Relaxed point defects in ThCu2P2 (P-3m1)

Each is one defect in a periodic cell, named by the atoms that it adds and removes. Nearby atoms may have rearranged, and its site needn't be the most stable one. Unless it was free, the lattice is the bulk crystal's, which may come from another functional.

One P vacancy (Cu20P19Th10, charge +3), loosely relaxed in r2SCAN:
49
Lattice="6.0119 -3.471 6.4895 8.0158 0 -6.4895 4.0079 6.9419 6.4895" pbc="T T T"
Cu 10.008 -1.208 -2.384
Cu 8.026 2.305 -2.114
P 6.051 1.172 -1.774
P 10.018 1.168 -1.764
P 12.042 -2.302 -1.738
Th 4.014 -0.003 -0.051
Th 11.96 0.03 -0.076
Th 7.993 -0.033 0.013
Th 10.033 3.483 0.018
P 10.021 -1.143 1.723
P 4.023 2.334 1.726
P 8.013 2.305 1.739
P 12.004 2.303 1.711
P 10.039 5.753 1.716
P 6.019 -1.161 1.762
Cu 6.005 1.145 2.341
Cu 10.012 1.163 2.339
Cu 8.019 4.625 2.325
Cu 12.041 4.63 2.335
Cu 8.028 -2.336 2.351
Cu 11.561 -2.6 2.533
Cu 2.502 0.859 2.538
Cu 14.035 1.673 2.504
Cu 10.008 -1.144 4.119
Cu 4.035 2.345 4.115
Cu 8.019 2.317 4.088
Cu 11.989 2.322 4.087
Cu 16.057 2.323 4.116
Cu 10.042 5.748 4.125
Cu 6.036 5.807 4.105
Cu 6.02 -1.147 4.171
P 10.009 1.15 4.725
P 14.025 1.114 4.698
P 6.014 1.152 4.744
P 8.021 4.629 4.706
P 12.022 4.618 4.711
P 4.022 4.659 4.718
P 8.007 -2.294 4.751
Th 8.089 0.043 6.424
Th 6.035 3.467 6.44
Th 14.02 3.453 6.444
Th 4.023 6.865 6.415
Th 12.02 0.012 6.501
Th 10.035 3.491 6.476
P 8.057 2.321 8.221
P 12.028 2.317 8.228
P 6.016 5.751 8.202
Cu 10.033 1.163 8.835
Cu 8.031 4.647 8.826

One P vacancy (Cu20P19Th10, charge +1), loosely relaxed in r2SCAN:
49
Lattice="6.0119 -3.471 6.4895 8.0158 0 -6.4895 4.0079 6.9419 6.4895" pbc="T T T"
Cu 8.023 2.301 -2.576
Cu 10.029 -1.173 -2.376
P 6.057 1.179 -1.798
P 10.008 1.166 -1.778
P 12.039 -2.302 -1.733
Th 4.034 0.004 -0.022
Th 8.007 -0.006 -0.019
Th 11.993 0.017 -0.013
Th 6.038 3.458 -0.012
Th 10.017 3.468 -0.003
P 10.04 -1.164 1.734
P 4.011 2.319 1.746
P 12.014 2.296 1.739
P 10.024 5.791 1.729
P 6.023 -1.163 1.757
P 8.019 2.303 1.755
Cu 8.024 4.621 2.341
Cu 12.014 4.634 2.347
Cu 11.918 -2.384 2.396
Cu 8.029 -2.327 2.359
Cu 2.165 1.061 2.43
Cu 6.002 1.143 2.355
Cu 10.009 1.143 2.362
Cu 14.029 1.334 2.411
Cu 10.015 -1.156 4.124
Cu 4.017 2.326 4.146
Cu 8.018 2.302 4.141
Cu 12.026 2.298 4.132
Cu 16.043 2.324 4.134
Cu 6.03 5.804 4.131
Cu 10.021 5.784 4.125
Cu 6.02 -1.145 4.168
P 14.036 1.097 4.697
P 8.019 4.63 4.736
P 12.029 4.619 4.728
P 8.014 -2.295 4.762
P 10.005 1.142 4.768
P 6.01 1.155 4.759
P 4.016 4.657 4.764
Th 8.031 0.015 6.503
Th 14.035 3.443 6.465
Th 6.027 3.464 6.485
Th 10.025 3.482 6.488
Th 4.016 6.937 6.491
P 8.041 2.302 8.239
P 12.032 2.305 8.239
P 6.022 5.779 8.219
Cu 8.027 4.626 8.845
Cu 10.031 1.152 8.857

One P vacancy (Cu20P19Th10, charge -1, atomic moments summing to 1.1 μB), loosely relaxed in r2SCAN:
49
Lattice="6.0119 -3.471 6.4895 8.0158 0 -6.4895 4.0079 6.9419 6.4895" pbc="T T T"
Cu 8.04 2.306 -2.626
Cu 10.045 -1.169 -2.346
P 12.035 -2.315 -1.77
P 6.065 1.18 -1.794
P 10.031 1.166 -1.758
Th 14.006 -3.38 0.049
Th 4.018 0.021 -0.014
Th 8.047 -0.004 -0.02
Th 10.045 3.461 -0.014
Th 12.1 -0.07 0.063
P 6.015 -1.156 1.736
P 10.002 -1.168 1.747
P 4.005 2.324 1.745
P 8.021 2.299 1.737
P 10.005 5.757 1.739
P 12.028 2.301 1.75
Cu 8.014 -2.336 2.349
Cu 6.003 1.159 2.345
Cu 10.017 1.154 2.349
Cu 8.012 4.604 2.338
Cu 12.011 4.634 2.346
Cu 11.906 -2.394 2.378
Cu 2.139 1.076 2.439
Cu 14.045 1.272 2.391
Cu 6.028 -1.152 4.139
Cu 10.018 -1.16 4.138
Cu 8.016 2.306 4.144
Cu 12.043 2.306 4.14
Cu 16.038 2.327 4.144
Cu 6.027 5.808 4.135
Cu 10.018 5.797 4.135
Cu 4.019 2.328 4.151
P 8.02 -2.302 4.75
P 14.039 1.101 4.704
P 6.007 1.172 4.741
P 8.02 4.636 4.74
P 12.032 4.618 4.736
P 9.998 1.141 4.764
P 4.023 4.673 4.769
Th 7.963 -0.016 6.522
Th 12.03 -0.01 6.466
Th 6.01 3.482 6.489
Th 10.026 3.457 6.483
Th 14.049 3.463 6.472
P 8.039 2.311 8.226
P 12.033 2.298 8.227
P 6.008 5.79 8.216
Cu 8.016 4.626 8.822
Cu 10.028 1.152 8.863

One Th vacancy (Cu20P20Th9, charge -4), loosely relaxed in r2SCAN:
49
Lattice="6.0119 -3.471 6.4895 8.0158 0 -6.4895 4.0079 6.9419 6.4895" pbc="T T T"
Cu 10.042 -1.181 -2.384
Cu 8.041 2.32 -2.368
P 12.042 -2.333 -1.737
P 6.007 1.164 -1.73
P 10.041 1.167 -1.725
Th 12.073 -0.078 -0.019
Th 3.921 0 0
Th 8.027 -0.005 -0.022
Th 10.086 3.541 -0.011
P 6.022 -1.162 1.711
P 10.031 -1.167 1.736
P 14.029 -1.18 1.736
P 4.008 2.303 1.732
P 8.024 2.305 1.726
P 12.022 2.306 1.747
P 10.036 5.786 1.733
Cu 1.999 1.141 2.348
Cu 6.001 1.146 2.334
Cu 14.034 1.127 2.337
Cu 10.025 1.15 2.33
Cu 8.034 4.632 2.33
Cu 8.031 -2.337 2.368
Cu 12.035 -2.334 2.351
Cu 12.026 4.652 2.351
Cu 6.009 -1.188 4.124
Cu 10.003 -1.168 4.147
Cu 4.006 2.34 4.144
Cu 8.014 2.313 4.148
Cu 12.038 2.318 4.147
Cu 16.042 2.322 4.129
Cu 6.009 5.8 4.122
Cu 10.004 5.803 4.108
P 8.001 -2.32 4.744
P 6.018 1.157 4.734
P 14.032 1.164 4.748
P 4.015 4.648 4.743
P 8.009 4.63 4.742
P 10.016 1.158 4.751
P 12.016 4.628 4.763
Th 7.964 -0.077 6.488
Th 12.017 -0.004 6.485
Th 5.957 3.538 6.497
Th 10.019 3.466 6.497
Th 14.111 3.475 6.477
P 7.999 2.296 8.199
P 12.033 2.301 8.204
P 5.994 5.796 8.209
Cu 9.999 1.147 8.848
Cu 7.997 4.644 8.852

One Cu vacancy (Cu19P20Th10, charge -1), loosely relaxed in r2SCAN:
49
Lattice="6.0119 -3.471 6.4895 8.0158 0 -6.4895 4.0079 6.9419 6.4895" pbc="T T T"
Th 8.008 0.016 -6.459
Cu 10.03 -1.159 -2.338
P 12.037 -2.311 -1.741
P 5.96 1.137 -1.724
P 10.08 1.132 -1.712
Th 8.018 0.022 -0.055
Th 10.008 3.466 -0.052
Th 3.997 -0.011 0.002
Th 12.061 -0.024 0.032
P 6.019 -1.163 1.734
P 10.011 -1.15 1.75
P 4.022 2.303 1.739
P 8.018 2.31 1.72
P 12.018 2.315 1.741
P 10.01 5.776 1.733
P 14.046 -1.169 1.784
Cu 8.015 -2.324 2.349
Cu 6.015 1.157 2.342
Cu 10.015 1.163 2.338
Cu 8.019 4.616 2.336
Cu 12.005 4.624 2.34
Cu 12.032 -2.311 2.384
Cu 14.035 1.135 2.383
Cu 1.999 1.158 2.386
Cu 6.021 -1.156 4.126
Cu 10.006 -1.158 4.144
Cu 4.017 2.321 4.136
Cu 8.018 2.306 4.131
Cu 12.031 2.314 4.134
Cu 16.032 2.325 4.144
Cu 6.021 5.795 4.126
Cu 10.007 5.799 4.125
P 8.004 -2.31 4.749
P 6.025 1.16 4.741
P 10.008 1.158 4.742
P 4.015 4.643 4.738
P 8.011 4.623 4.736
P 12.016 4.636 4.736
P 14.028 1.213 4.767
Th 12.036 -0.013 6.436
Th 7.999 -0.013 6.518
Th 6.008 3.468 6.492
Th 10.018 3.469 6.482
Th 14.031 3.495 6.489
P 8.02 2.306 8.235
P 12.027 2.3 8.221
P 6.007 5.771 8.248
Cu 10.028 1.142 8.835
Cu 8.017 4.627 8.84

One interstitial P atom (Cu20P21Th10, charge +1), loosely relaxed in r2SCAN:
51
Lattice="6.0119 -3.471 6.4895 8.0158 0 -6.4895 4.0079 6.9419 6.4895" pbc="T T T"
P 8.051 -0.007 -3.755
Cu 10.07 -1.202 -2.356
Cu 8.037 2.383 -2.322
P 12.052 -2.319 -1.77
P 5.958 1.21 -1.726
P 10.069 1.196 -1.726
Th 8.011 -0.002 -0.066
Th 4.003 0.01 -0.028
Th 12.028 -0.012 -0.037
Th 10.028 3.475 -0.013
P 6.024 -1.157 1.716
P 10.001 -1.146 1.722
P 4.033 2.318 1.728
P 8.023 2.296 1.711
P 12.04 2.285 1.739
P 14.039 -1.095 1.782
P 9.972 5.737 1.768
Cu 8.007 -2.312 2.326
Cu 6.037 1.144 2.316
Cu 10.019 1.154 2.319
Cu 14.037 1.205 2.346
Cu 12.011 4.517 2.338
Cu 11.957 -2.237 2.36
Cu 2.113 1.209 2.364
Cu 7.971 4.6 2.354
Cu 6.034 -1.153 4.11
Cu 9.986 -1.129 4.112
Cu 4.036 2.332 4.111
Cu 8.013 2.313 4.084
Cu 12.029 2.282 4.124
Cu 16.034 2.315 4.119
Cu 6.012 5.79 4.109
Cu 9.948 5.777 4.144
P 8.019 -2.309 4.707
P 6.018 1.153 4.71
P 10.012 1.171 4.714
P 14.035 1.177 4.747
P 4.012 4.632 4.723
P 7.993 4.619 4.73
P 12.02 4.559 4.752
Th 8.038 0 6.453
Th 12.021 0.024 6.485
Th 6.021 3.457 6.452
Th 10.016 3.455 6.476
Th 14.035 3.467 6.481
P 8.033 2.29 8.218
P 12.021 2.321 8.224
P 6.088 5.726 8.238
Cu 10.026 1.156 8.846
Cu 8.076 4.586 8.834
Th 10.033 3.471 12.937

One interstitial P atom (Cu20P21Th10, charge +3), loosely relaxed in r2SCAN:
51
Lattice="6.0119 -3.471 6.4895 8.0158 0 -6.4895 4.0079 6.9419 6.4895" pbc="T T T"
P 8.031 -0.005 -3.248
Cu 10.082 -1.209 -2.34
Cu 8.015 2.398 -2.321
P 5.967 1.215 -1.758
P 10.048 1.19 -1.773
P 12.037 -2.323 -1.736
Th 0.026 -0.006 -0.005
Th 4.01 0.001 -0.004
Th 8.009 -0.001 0
Th 12.036 0.007 -0.019
Th 10.029 3.468 -0.004
P 10.015 -1.151 1.733
P 4.025 2.313 1.733
P 8.028 2.305 1.729
P 12.032 2.287 1.744
P 6.025 -1.159 1.751
P 14.051 -1.103 1.762
P 10.005 5.751 1.764
Cu 8.019 -2.322 2.35
Cu 11.971 -2.268 2.337
Cu 2.073 1.181 2.32
Cu 6.027 1.155 2.335
Cu 12.038 4.55 2.318
Cu 10.017 1.152 2.351
Cu 14.042 1.176 2.375
Cu 8.005 4.607 2.373
Cu 6.023 -1.166 4.139
Cu 9.98 -1.129 4.105
Cu 4.028 2.346 4.101
Cu 8.02 2.312 4.105
Cu 12.025 2.287 4.116
Cu 16.039 2.324 4.128
Cu 6.01 5.796 4.136
Cu 9.965 5.763 4.162
P 8.011 -2.315 4.734
P 6.012 1.152 4.715
P 10.021 1.174 4.731
P 14.029 1.185 4.746
P 4.007 4.641 4.749
P 8.008 4.629 4.744
P 12.018 4.574 4.724
Th 8.048 0.007 6.449
Th 12.015 0.041 6.516
Th 6.019 3.434 6.452
Th 10.001 3.459 6.518
Th 14.016 3.471 6.502
P 8.02 2.293 8.24
P 6.072 5.723 8.238
P 12.03 2.316 8.253
Cu 10.015 1.152 8.87
Cu 8.066 4.597 8.868

One interstitial P atom (Cu20P21Th10, charge -1), loosely relaxed in r2SCAN:
51
Lattice="6.0119 -3.471 6.4895 8.0158 0 -6.4895 4.0079 6.9419 6.4895" pbc="T T T"
Cu 10.07 -1.113 -2.383
Cu 8.137 2.366 -2.258
P 12.085 -2.273 -1.833
P 10.103 1.177 -1.763
P 6.082 1.206 -1.745
Th 4.06 0.055 -0.05
Th 8.077 0 -0.038
Th 12.12 0.001 -0.02
Th 10.088 3.478 -0.007
Th 14.042 -3.365 0.051
P 6.019 -1.145 1.694
P 8.055 2.262 1.698
P 12.092 2.313 1.734
P 4.128 2.351 1.708
P 9.876 -1.19 1.764
P 14.444 -0.942 1.78
P 9.944 5.61 1.783
P 12.527 -1.871 1.909
Cu 6.063 1.134 2.316
Cu 10.059 1.114 2.319
Cu 2.237 1.154 2.341
Cu 7.934 4.506 2.339
Cu 12.047 4.643 2.343
Cu 7.915 -2.384 2.352
Cu 14.158 1.329 2.367
Cu 10.74 -3.086 2.996
Cu 6.069 -1.087 4.087
Cu 12.127 2.337 4.103
Cu 16.109 2.343 4.116
Cu 4.077 2.391 4.086
Cu 8.073 2.362 4.087
Cu 6.088 5.839 4.091
Cu 9.99 -1.024 4.159
Cu 10.134 5.696 4.182
P 8.026 -2.26 4.738
P 6.067 1.221 4.702
P 10.105 1.24 4.689
P 14.115 1.194 4.737
P 8.067 4.647 4.732
P 12.121 4.626 4.726
P 4.072 4.698 4.752
Th 12.079 0.011 6.448
Th 8.123 0.073 6.428
Th 6.053 3.519 6.466
Th 10.088 3.487 6.465
Th 14.124 3.507 6.472
P 12.062 2.297 8.186
P 8.109 2.389 8.204
P 6.033 5.816 8.204
Cu 10.078 1.175 8.848
Cu 8.033 4.68 8.792

One interstitial P atom (Cu20P21Th10, charge -3), loosely relaxed in r2SCAN:
51
Lattice="6.0119 -3.471 6.4895 8.0158 0 -6.4895 4.0079 6.9419 6.4895" pbc="T T T"
P 8.334 -0.811 -2.873
Cu 10.56 -0.91 -2.48
Cu 8.07 2.381 -2.331
P 5.975 1.268 -1.826
P 10.194 1.342 -1.78
P 12.154 -2.308 -1.684
Th 8.04 -0.064 -0.18
Th 12.054 0.01 0
Th 4.077 0.059 -0.032
Th 10.024 3.515 -0.023
Th 12.065 6.864 0.198
P 6.097 -1.13 1.718
P 9.97 -1.134 1.69
P 11.99 2.213 1.734
P 8.008 2.294 1.683
P 4.075 2.362 1.746
P 9.796 5.789 1.692
P 14.043 -1.148 1.784
Cu 8.025 -2.319 2.346
Cu 11.923 -2.289 2.282
Cu 9.957 1.132 2.321
Cu 14.026 1.134 2.344
Cu 6.057 1.165 2.336
Cu 2.115 1.269 2.311
Cu 11.607 4.382 2.307
Cu 7.904 4.582 2.349
Cu 9.681 5.949 4.039
Cu 6.075 -1.139 4.125
Cu 9.948 -1.107 4.098
Cu 11.97 2.185 4.119
Cu 7.959 2.333 4.101
Cu 4.148 2.453 4.143
Cu 16.072 2.365 4.221
Cu 5.991 5.843 4.175
P 9.945 1.162 4.728
P 14.024 1.197 4.721
P 11.746 4.393 4.741
P 8.012 -2.298 4.776
P 6.026 1.174 4.76
P 7.928 4.635 4.75
P 4.048 4.7 4.756
Th 13.989 3.513 6.406
Th 8.02 0.024 6.491
Th 12.016 0.026 6.469
Th 9.938 3.468 6.523
Th 5.981 3.535 6.564
P 11.999 2.329 8.224
P 6.327 5.782 8.177
P 7.99 2.289 8.305
Cu 10.035 1.179 8.864
Cu 8.183 4.578 8.897

One interstitial P atom (Cu20P21Th10, charge +2, atomic moments summing to 0.7 μB), relaxed in r2SCAN:
51
Lattice="6.0119 -3.471 6.4895 8.0158 0 -6.4895 4.0079 6.9419 6.4895" pbc="T T T"
Th 8.035 0.002 -6.418
P 8.025 -0.004 -3.247
Cu 10.086 -1.218 -2.353
Cu 8.035 2.392 -2.33
P 5.933 1.232 -1.76
P 10.087 1.205 -1.769
P 12.055 -2.326 -1.727
Th 8.005 -0.006 -0.077
Th 4.015 -0.005 -0.003
Th 12.041 -0.002 -0.017
Th 10.025 3.47 -0.003
P 6.041 -1.159 1.739
P 9.999 -1.143 1.723
P 4.034 2.316 1.739
P 8.023 2.291 1.713
P 12.033 2.289 1.736
P 14.043 -1.077 1.773
P 9.966 5.734 1.763
Cu 8.019 -2.323 2.349
Cu 11.964 -2.255 2.348
Cu 6.04 1.145 2.321
Cu 2.089 1.184 2.342
Cu 10.015 1.153 2.331
Cu 12.024 4.545 2.332
Cu 14.043 1.201 2.365
Cu 7.983 4.597 2.364
Cu 6.029 -1.169 4.139
Cu 9.959 -1.118 4.104
Cu 8.015 2.31 4.087
Cu 12.028 2.273 4.12
Cu 16.045 2.329 4.147
Cu 4.052 2.351 4.109
Cu 9.937 5.767 4.136
Cu 5.99 5.805 4.153
P 8.003 -2.316 4.748
P 6.021 1.148 4.713
P 10.012 1.178 4.724
P 14.035 1.177 4.746
P 12.013 4.545 4.713
P 7.996 4.622 4.739
P 4.01 4.651 4.77
Th 8.038 0.015 6.463
Th 12.018 0.028 6.505
Th 6.034 3.437 6.462
Th 10.002 3.46 6.509
Th 14.025 3.471 6.501
P 8.035 2.297 8.247
P 6.099 5.709 8.245
P 12.022 2.314 8.254
Cu 10.024 1.156 8.882
Cu 8.082 4.597 8.866

One interstitial Th atom (Cu20P20Th11, charge +4), loosely relaxed in r2SCAN:
51
Lattice="6.0119 -3.471 6.4895 8.0158 0 -6.4895 4.0079 6.9419 6.4895" pbc="T T T"
Th 8.02 -0.004 -3.247
Cu 10.242 -1.348 -2.251
Cu 7.989 2.615 -2.291
P 5.947 1.218 -1.77
P 10.087 1.188 -1.767
P 12.129 -2.379 -1.737
Th 12.037 -0.034 -0.052
Th 4.012 0.004 -0.001
Th 10.025 3.47 -0.003
Th 7.972 0.031 0.16
P 9.926 -1.092 1.726
P 14.044 -1.105 1.737
P 12.026 2.174 1.712
P 4.113 2.373 1.699
P 5.978 -1.153 1.766
P 8.02 2.355 1.765
P 9.964 5.746 1.76
Cu 2.238 1.318 2.222
Cu 7.978 -2.303 2.344
Cu 11.804 -2.123 2.263
Cu 12.055 4.321 2.276
Cu 6.021 1.181 2.364
Cu 9.997 1.182 2.361
Cu 14.061 1.184 2.392
Cu 7.952 4.616 2.406
Cu 6.055 -1.161 4.133
Cu 9.971 -1.097 4.102
Cu 4.076 2.333 4.076
Cu 8.009 2.285 4.133
Cu 12.016 2.273 4.095
Cu 16.072 2.299 4.11
Cu 6.013 5.772 4.112
Cu 9.778 5.65 4.266
P 8.058 -2.318 4.715
P 6.016 1.127 4.713
P 10.028 1.189 4.722
P 4.017 4.588 4.719
P 12.023 4.569 4.747
P 14.047 1.29 4.774
P 7.921 4.565 4.783
Th 8.067 0.015 6.435
Th 12.034 0.078 6.499
Th 6.013 3.386 6.471
Th 9.985 3.45 6.535
Th 14.028 3.496 6.535
P 8.025 2.278 8.247
P 12.03 2.343 8.256
P 6.082 5.715 8.253
Cu 10.044 1.175 8.848
Cu 8.066 4.572 8.861
Th 10.073 3.438 12.813

One interstitial Th atom (Cu20P20Th11, charge +2), relaxed in r2SCAN:
51
Lattice="6.0119 -3.471 6.4895 8.0158 0 -6.4895 4.0079 6.9419 6.4895" pbc="T T T"
Th 8.397 0.112 -3.231
P 12.08 -2.414 -1.777
P 6.013 1.13 -1.75
P 10.201 1.333 -1.625
Th 12.028 -0.034 -0.104
Th 4.012 -0.025 -0.006
Th 6.013 3.493 0.045
Th 10.017 3.523 -0.006
Th 8.006 0.021 0.103
P 14.009 -1.075 1.641
P 6.022 -1.18 1.728
P 9.983 -1.129 1.732
P 12.008 2.217 1.662
P 3.981 2.304 1.706
P 8.019 2.338 1.755
P 10.066 5.831 1.786
Cu 11.955 4.38 2.239
Cu 8.009 -2.339 2.345
Cu 11.876 -2.223 2.289
Cu 5.98 1.156 2.329
Cu 10.011 1.168 2.345
Cu 14.058 1.259 2.294
Cu 8.015 4.631 2.359
Cu 1.958 2.722 2.972
Cu 14.074 4.602 3.694
Cu 13.325 -0.654 3.814
Cu 6.022 -1.222 4.068
Cu 10.011 -1.166 4.122
Cu 16.045 2.239 4.066
Cu 4.206 2.334 4.091
Cu 8.066 2.276 4.102
Cu 12.008 2.266 4.077
Cu 6.053 5.772 4.109
Cu 9.9 5.686 4.182
P 8.046 -2.349 4.698
P 6.061 1.07 4.671
P 10.048 1.134 4.71
P 4.054 4.616 4.702
P 8.005 4.582 4.736
P 12 4.588 4.741
P 14.003 1.246 4.765
Th 8.063 -0.027 6.392
Th 6.038 3.365 6.389
Th 10.019 3.421 6.474
Th 14.032 3.478 6.534
P 6.076 5.579 8.095
P 8.052 2.265 8.176
P 12.029 2.309 8.238
Cu 10.003 1.137 8.834
Cu 8.154 4.535 8.78
Th 10.068 3.42 12.861

One interstitial Th atom (Cu20P20Th11, charge +3, atomic moments summing to 0.7 μB), loosely relaxed in r2SCAN:
51
Lattice="6.0119 -3.471 6.4895 8.0158 0 -6.4895 4.0079 6.9419 6.4895" pbc="T T T"
Th 8.029 -0.009 -3.286
Cu 10.238 -1.423 -2.318
Cu 7.94 2.616 -2.306
P 12.142 -2.391 -1.76
P 5.939 1.216 -1.793
P 10.087 1.191 -1.788
Th 12.044 -0.038 -0.09
Th 4.001 0.007 -0.014
Th 10.023 3.475 -0.022
Th 7.975 0.034 0.066
P 5.988 -1.157 1.731
P 9.917 -1.089 1.696
P 14.042 -1.083 1.717
P 12.023 2.165 1.68
P 8.019 2.345 1.727
P 4.122 2.38 1.673
P 9.957 5.747 1.74
Cu 11.815 -2.076 2.246
Cu 7.978 -2.298 2.33
Cu 6.038 1.165 2.319
Cu 9.995 1.174 2.337
Cu 2.214 1.469 2.274
Cu 12.133 4.285 2.279
Cu 14.056 1.201 2.364
Cu 7.952 4.615 2.378
Cu 6.064 -1.17 4.097
Cu 9.964 -1.107 4.083
Cu 4.073 2.333 4.066
Cu 8.014 2.291 4.081
Cu 12.014 2.264 4.081
Cu 16.074 2.293 4.088
Cu 6.003 5.772 4.097
Cu 9.768 5.628 4.204
P 8.048 -2.319 4.698
P 6.018 1.121 4.68
P 10.023 1.182 4.698
P 14.047 1.285 4.749
P 4.016 4.597 4.697
P 12.02 4.557 4.716
P 7.918 4.57 4.763
Th 8.056 0.025 6.41
Th 6.011 3.375 6.429
Th 12.041 0.088 6.48
Th 9.99 3.44 6.497
Th 14.026 3.487 6.515
P 8.026 2.286 8.212
P 12.028 2.347 8.227
P 6.083 5.694 8.217
Cu 10.035 1.193 8.817
Cu 8.075 4.572 8.831
Th 10.072 3.435 12.846

One interstitial Cu atom (Cu21P20Th10, charge +1), loosely relaxed in r2SCAN:
51
Lattice="6.0119 -3.471 6.4895 8.0158 0 -6.4895 4.0079 6.9419 6.4895" pbc="T T T"
Cu 8.021 0.002 -3.282
Cu 10.081 -1.187 -2.365
Cu 8.018 2.401 -2.37
P 12.032 -2.323 -1.777
P 6.025 1.164 -1.771
P 10.007 1.161 -1.774
Th 4.016 0.009 -0.027
Th 8.009 0.008 0.02
Th 12.041 -0.005 -0.036
Th 10.031 3.477 -0.026
P 6.008 -1.164 1.73
P 10.016 -1.159 1.723
P 14.043 -1.167 1.712
P 4.028 2.311 1.712
P 8.029 2.317 1.725
P 12.029 2.289 1.72
P 10.045 5.782 1.716
Cu 8.013 -2.325 2.337
Cu 11.974 -2.285 2.31
Cu 14.036 1.134 2.341
Cu 2.068 1.181 2.301
Cu 6.019 1.159 2.332
Cu 10.024 1.157 2.329
Cu 8.03 4.63 2.335
Cu 12.041 4.554 2.315
Cu 6.025 -1.161 4.113
Cu 10.029 -1.156 4.107
Cu 3.997 2.316 4.095
Cu 8.022 2.309 4.109
Cu 12.019 2.328 4.106
Cu 16.036 2.31 4.105
Cu 6.02 5.789 4.106
Cu 9.971 5.762 4.127
P 8.028 -2.308 4.717
P 6.012 1.158 4.714
P 10.026 1.16 4.716
P 14.028 1.191 4.724
P 4.01 4.622 4.712
P 8.01 4.627 4.721
P 12.029 4.644 4.725
Th 8.026 0 6.447
Th 6.016 3.462 6.448
Th 12.027 0.002 6.476
Th 10.019 3.464 6.479
Th 14.026 3.471 6.469
P 8.016 2.296 8.21
P 12.033 2.314 8.216
P 6.015 5.777 8.197
Cu 10.021 1.147 8.826
Cu 8.015 4.622 8.815
Th 10.041 3.462 12.904

P in place of one Th atom (Cu20P21Th9, charge -1), loosely relaxed in r2SCAN:
50
Lattice="6.0119 -3.471 6.4895 8.0158 0 -6.4895 4.0079 6.9419 6.4895" pbc="T T T"
Cu 9.941 -1.113 -2.396
Cu 8.011 2.255 -2.327
P 12.111 -2.369 -1.675
P 5.996 1.129 -1.742
P 10.022 1.161 -1.732
Th 3.972 -0.041 0.049
Th 8.019 -0.023 0.015
Th 12.021 -0.012 -0.02
Th 6.003 3.435 0.012
Th 10.073 3.524 0.001
P 14.029 -1.308 1.63
P 6.021 -1.183 1.749
P 3.994 2.296 1.736
P 8.017 2.29 1.741
P 12.021 2.291 1.748
P 10.036 5.766 1.734
P 10.025 -1.199 1.754
Cu 10.022 1.14 2.34
Cu 5.99 1.15 2.346
Cu 14.033 1.184 2.313
Cu 8.028 4.615 2.342
Cu 12.031 -2.371 2.361
Cu 8.003 -2.341 2.415
Cu 2.009 1.127 2.361
Cu 12.015 4.635 2.364
Cu 6.023 -1.12 4.126
Cu 10.083 -1.123 4.111
Cu 4.005 2.333 4.137
Cu 8.015 2.316 4.141
Cu 12.035 2.297 4.144
Cu 16.064 2.278 4.127
Cu 6.014 5.748 4.118
Cu 10.037 5.765 4.11
P 14.027 1.11 4.694
P 6.01 1.171 4.748
P 10.018 1.156 4.749
P 4.021 4.627 4.748
P 7.958 -2.37 4.795
P 8.025 4.628 4.751
P 12.059 4.596 4.768
P 6.04 -2.643 6.148
Th 8.015 0.002 6.489
Th 14.079 3.412 6.522
Th 5.974 3.527 6.496
Th 10.022 3.462 6.491
P 8.031 2.299 8.212
P 12.025 2.293 8.227
P 6.028 5.758 8.266
Cu 10.016 1.138 8.865
Cu 8.035 4.617 8.93

P in place of one Th atom (Cu20P21Th9, charge -3), loosely relaxed in r2SCAN:
50
Lattice="6.0119 -3.471 6.4895 8.0158 0 -6.4895 4.0079 6.9419 6.4895" pbc="T T T"
Cu 9.984 -1.117 -2.399
Cu 8.029 2.289 -2.381
P 12.133 -2.267 -1.793
P 6.023 1.167 -1.691
P 10.027 1.192 -1.695
Th 3.943 0.009 0.017
Th 8.05 0.014 0.025
Th 12.062 0.005 0.023
Th 6.017 3.467 0
Th 10.059 3.637 0.032
P 6.027 -1.155 1.716
P 10.045 -1.158 1.744
P 14.017 -1.177 1.716
P 8.03 2.322 1.746
P 12.021 2.342 1.747
P 3.984 2.319 1.75
P 9.954 5.756 1.97
Cu 14.03 1.136 2.322
Cu 5.991 1.152 2.344
Cu 10.035 1.172 2.35
Cu 8.05 -2.336 2.38
Cu 12.03 -2.31 2.377
Cu 1.974 1.165 2.365
Cu 7.949 4.592 2.407
Cu 12.016 4.662 2.375
Cu 15.902 2.249 3.919
Cu 6.085 -1.079 4.092
Cu 3.977 2.302 4.13
Cu 12.031 2.33 4.149
Cu 6.122 5.837 4.086
Cu 10.028 -1.156 4.154
Cu 8.017 2.343 4.165
Cu 10.046 5.801 4.257
P 4.096 4.72 4.644
P 8.031 -2.302 4.744
P 13.975 1.122 4.734
P 6.003 1.223 4.741
P 10.016 1.176 4.755
P 8.03 4.64 4.8
P 12.092 4.621 4.808
P 17.164 2.926 5.839
Th 7.965 -0.058 6.466
Th 14.204 3.441 6.511
Th 10.047 3.486 6.491
Th 5.991 3.554 6.518
P 8.009 2.317 8.136
P 12.046 2.31 8.196
P 5.987 5.805 8.227
Cu 9.978 1.157 8.796
Cu 7.988 4.629 8.845
